Relaxed crystal structures

CdAu2GeTe4 (I-4), relaxed in r2SCAN+rVV10:
{"group": "I-4", "cell": {"a": 6.29, "c": 12.556}, "sites": [["Au", "2a", 0, 0, 0], ["Au", "2c", 0, 0.5, 0.25], ["Cd", "2b", 0, 0, 0.5], ["Ge", "2d", 0, 0.5, 0.75], ["Te", "8g", 0.2364, 0.2482, 0.8701]]}

Ag2PbCdTe4 (I-4), relaxed in r2SCAN+rVV10:
{"group": "I-4", "cell": {"a": 6.494, "c": 12.949}, "sites": [["Ag", "2a", 0, 0, 0], ["Ag", "2c", 0, 0.5, 0.25], ["Cd", "2b", 0, 0, 0.5], ["Pb", "2d", 0, 0.5, 0.75], ["Te", "8g", 0.2542, 0.2372, 0.8781]]}

Ag2CdGePo4 (I-4), relaxed in r2SCAN+rVV10:
{"group": "I-4", "cell": {"a": 6.604, "c": 12.763}, "sites": [["Ag", "2a", 0, 0, 0], ["Ag", "2c", 0, 0.5, 0.25], ["Cd", "2b", 0, 0, 0.5], ["Ge", "2d", 0, 0.5, 0.75], ["Po", "8g", 0.2351, 0.2552, 0.871]]}

Ag2CdGeTe4 (P-42m), relaxed in r2SCAN+rVV10:
{"group": "P-42m", "cell": {"a": 6.287, "c": 6.415}, "sites": [["Ge", "1a", 0, 0, 0], ["Cd", "1d", 0.5, 0.5, 0], ["Ag", "2f", 0.5, 0, 0.5], ["Te", "4n", 0.2372, 0.2372, 0.2465]]}

Ag2CdGeTe4 (P-421m), relaxed in r2SCAN+rVV10:
{"group": "P-42_1m", "cell": {"a": 6.399, "c": 12.397}, "sites": [["Cd", "2a", 0, 0, 0], ["Ag", "2b", 0, 0, 0.5], ["Ag", "2c", 0, 0.5, 0.2594], ["Ge", "2c", 0, 0.5, 0.7413], ["Te", "4e", 0.2604, 0.7604, 0.1345], ["Te", "4e", 0.2368, 0.7368, 0.6254]]}

Ag2CdSnTe4 (P-42m), relaxed in r2SCAN:
{"group": "P-42m", "cell": {"a": 6.443, "c": 6.544}, "sites": [["Sn", "1a", 0, 0, 0], ["Cd", "1d", 0.5, 0.5, 0], ["Ag", "2f", 0.5, 0, 0.5], ["Te", "4n", 0.2475, 0.2475, 0.2556]]}

Ag2CdSnSe4 (P-42m), relaxed in r2SCAN:
{"group": "P-42m", "cell": {"a": 5.994, "c": 6.24}, "sites": [["Sn", "1a", 0, 0, 0], ["Cd", "1d", 0.5, 0.5, 0], ["Ag", "2f", 0.5, 0, 0.5], ["Se", "4n", 0.2431, 0.2431, 0.246]]}

Ag2PbCdO4 (C2/m), relaxed in r2SCAN:
{"group": "C2/m", "cell": {"a": 12.867, "b": 3.387, "c": 5.893, "beta": 98.17}, "sites": [["Pb", "2a", 0, 0, 0], ["Cd", "2d", 0, 0.5, 0.5], ["Ag", "4i", 0.2468, 0, 0.7763], ["O", "4i", 0.0844, 0, 0.7127], ["O", "4i", 0.5899, 0, 0.1803]]}

Ag2CdGeTe4 (I-42m), relaxed in r2SCAN+rVV10:
{"group": "I-42m", "cell": {"a": 6.322, "c": 12.665}, "sites": [["Ag", "4d", 0, 0.5, 0.25], ["Cd", "2a", 0, 0, 0], ["Ge", "2b", 0, 0, 0.5], ["Te", "8i", 0.2335, 0.2335, 0.3756]]}
